Relaxed surfaces of ZnBe3Te4 (P3m1)

Miller indices refer to the conventional cell with roughly a = 4.0 Å, c = 13.4 Å. A slab's termination, or an adsorbate's site, needn't be the most stable one. Unless it was free, the lattice is the bulk crystal's, which may come from another functional.

A (11-20) slab (18 Be, 24 Te and 6 Zn atoms), relaxed in r2SCAN+rVV10:
48
Lattice="7.0149 0 0 0 13.4161 0 0 0 24.3851" pbc="T T F"
Te 4.819 12.306 6.657
Te 2.282 2.635 7.062
Te 4.726 5.864 7.116
Te 2.291 9.109 7.116
Zn 2.757 0.152 7.455
Be 4.356 10.17 7.593
Be 4.323 3.626 7.709
Be 2.685 6.875 7.731
Zn 5.764 13.302 8.882
Be 1.193 3.346 9.135
Be 5.807 6.658 9.148
Be 1.198 9.911 9.14
Te 1.167 12.359 9.073
Te 5.855 2.528 9.176
Te 1.129 5.821 9.212
Te 5.857 9.127 9.174
Te 4.687 12.358 11.084
Te 2.33 2.566 11.183
Be 4.67 3.357 11.199
Te 4.663 5.829 11.18
Be 2.325 6.649 11.216
Te 2.329 9.114 11.193
Be 4.667 9.917 11.192
Zn 2.301 13.361 11.198
Te 5.838 2.566 13.202
Be 1.163 3.357 13.186
Te 1.156 5.829 13.205
Be 5.832 6.649 13.169
Te 5.837 9.114 13.192
Be 1.16 9.917 13.193
Zn 5.808 13.361 13.187
Te 1.18 12.358 13.301
Te 2.348 2.528 15.209
Be 4.7 3.346 15.25
Te 4.637 5.821 15.173
Be 2.299 6.658 15.237
Te 2.349 9.127 15.211
Be 4.705 9.911 15.245
Te 4.674 12.359 15.312
Zn 2.256 13.302 15.503
Be 0.816 3.626 16.676
Be 6.192 6.875 16.654
Be 0.848 10.17 16.792
Zn 6.265 0.152 16.931
Te 5.79 2.635 17.324
Te 1.218 5.864 17.269
Te 5.799 9.109 17.269
Te 1.312 12.306 17.728

A (10-10) slab (9 Be, 12 Te and 3 Zn atoms), relaxed in r2SCAN+rVV10 with the first 8 atoms held:
24
Lattice="4.05 0 0 0 13.4161 0 0 0 22.444" pbc="T T F"
Zn 0 0.01 10.637
Te 0 2.62 10.637
Be 0 6.682 10.637
Te 0 9.133 10.637
Be 2.025 3.416 11.807
Te 2.025 5.872 11.807
Be 2.025 9.934 11.807
Te 2.025 12.372 11.807
Te 2.025 2.79 7.031
Te 2.025 9.194 7.082
Zn 2.025 0.356 7.571
Be 2.025 6.993 7.743
Te 0 12.37 8.178
Be 0 3.365 8.282
Te 0 5.859 8.317
Be 0 9.873 8.273
Te 2.025 2.528 14.135
Be 2.025 6.625 14.154
Te 2.025 9.148 14.153
Zn 2.025 13.211 14.302
Be 0 3.696 14.689
Be 0 10.291 14.795
Te 0 5.918 15.329
Te 0 12.419 15.714
